Relaxed surfaces of LuIr4B4 (P2/c)

Miller indices refer to the conventional cell with roughly a = 7.3 Å, b = 4.0 Å, c = 10.5 Å, beta = 131.9°. A slab's termination, or an adsorbate's site, needn't be the most stable one. Unless it was free, the lattice is the bulk crystal's, which may come from another functional.

A (10-1) slab with C added as an adsorbate (16 B, 1 C, 16 Ir and 4 Lu atoms), relaxed in RPBE with the first 19 atoms held:
37
Lattice="7.8965 0 0 0 7.9808 0 0 0 22.6548" pbc="T T F"
Lu 1.814 0.552 6.818
Ir 6.951 7.46 7.284
Ir 4.916 1.363 7.65
B 4.431 3.423 7.647
Ir 6.649 3.443 7.607
B 4.218 7.417 7.61
Ir 4.949 5.518 7.735
B 7.062 1.443 7.921
B 7.09 5.47 7.868
B 0.639 6.501 8.204
B 0.498 2.549 8.456
B 3.389 4.515 8.688
Ir 2.633 2.533 8.8
Ir 2.639 6.542 8.841
B 3.496 0.571 8.95
Ir 0.661 4.566 9.194
Ir 0.606 0.564 9.32
Lu 5.809 7.38 9.947
Lu 5.665 3.39 10.208
Ir 2.95 4.489 10.845
Ir 2.911 0.58 10.954
B 0.102 4.525 11.233
Ir 0.954 2.514 11.346
B 0.117 0.527 11.44
Ir 0.877 6.522 11.352
B 3.078 6.521 11.566
B 2.957 2.512 11.947
B 4.395 5.401 12.155
B 4.341 1.448 12.326
Ir 6.491 1.484 12.497
Ir 4.816 7.387 12.475
B 7.004 7.376 12.466
Ir 6.6 5.282 12.594
B 7.626 3.368 12.778
Ir 4.553 3.51 12.965
Lu 1.932 4.731 13.385
C 6.394 3.364 13.662

A (10-1) slab with C added as an adsorbate (16 B, 1 C, 16 Ir and 4 Lu atoms), relaxed in RPBE with the first 19 atoms held:
37
Lattice="7.8965 0 0 0 7.9808 0 0 0 22.6548" pbc="T T F"
Lu 1.814 0.552 6.818
Ir 6.951 7.46 7.284
Ir 4.916 1.363 7.65
B 4.431 3.423 7.647
Ir 6.649 3.443 7.607
B 4.218 7.417 7.61
Ir 4.949 5.518 7.735
B 7.062 1.443 7.921
B 7.09 5.47 7.868
B 0.639 6.501 8.204
B 0.498 2.549 8.456
B 3.389 4.515 8.688
Ir 2.633 2.533 8.8
Ir 2.639 6.542 8.841
B 3.496 0.571 8.95
Ir 0.661 4.566 9.194
Ir 0.606 0.564 9.32
Lu 5.809 7.38 9.947
Lu 5.665 3.39 10.208
Ir 2.94 4.536 10.836
Ir 2.909 0.583 10.951
B 0.094 4.549 11.174
Ir 0.922 2.549 11.307
Ir 0.953 6.561 11.34
B 0.117 0.526 11.432
B 3.096 6.538 11.654
B 2.921 2.53 11.965
B 4.466 5.442 12.048
B 4.371 1.48 12.274
Ir 6.516 1.512 12.445
B 7.253 3.414 12.546
Ir 6.57 5.333 12.491
Ir 4.793 7.419 12.597
Ir 4.555 3.48 12.812
B 7.06 7.516 12.998
Lu 1.597 4.677 13.418
C 0.217 6.519 13.42

A (10-1) slab (16 B, 16 Ir and 4 Lu atoms), relaxed in RPBE with the first 19 atoms held:
36
Lattice="7.8965 0 0 0 7.9808 0 0 0 22.6548" pbc="T T F"
Lu 1.814 0.552 6.818
Ir 6.951 7.46 7.284
Ir 4.916 1.363 7.65
B 4.431 3.423 7.647
Ir 6.649 3.443 7.607
B 4.218 7.417 7.61
Ir 4.949 5.518 7.735
B 7.062 1.443 7.921
B 7.09 5.47 7.868
B 0.639 6.501 8.204
B 0.498 2.549 8.456
B 3.389 4.515 8.688
Ir 2.633 2.533 8.8
Ir 2.639 6.542 8.841
B 3.496 0.571 8.95
Ir 0.661 4.566 9.194
Ir 0.606 0.564 9.32
Lu 5.809 7.38 9.947
Lu 5.665 3.39 10.208
Ir 2.971 4.552 10.833
Ir 2.917 0.576 10.959
B 0.082 4.561 11.203
Ir 0.938 2.55 11.312
Ir 0.946 6.522 11.349
B 0.19 0.523 11.468
B 3.081 6.538 11.699
B 2.941 2.51 11.947
B 4.412 5.434 12.24
B 4.385 1.48 12.288
Ir 6.526 1.527 12.42
B 7.257 3.427 12.545
Ir 6.561 5.354 12.507
Ir 4.826 7.434 12.545
B 7.043 7.413 12.505
Ir 4.522 3.471 12.87
Lu 1.76 4.543 13.335
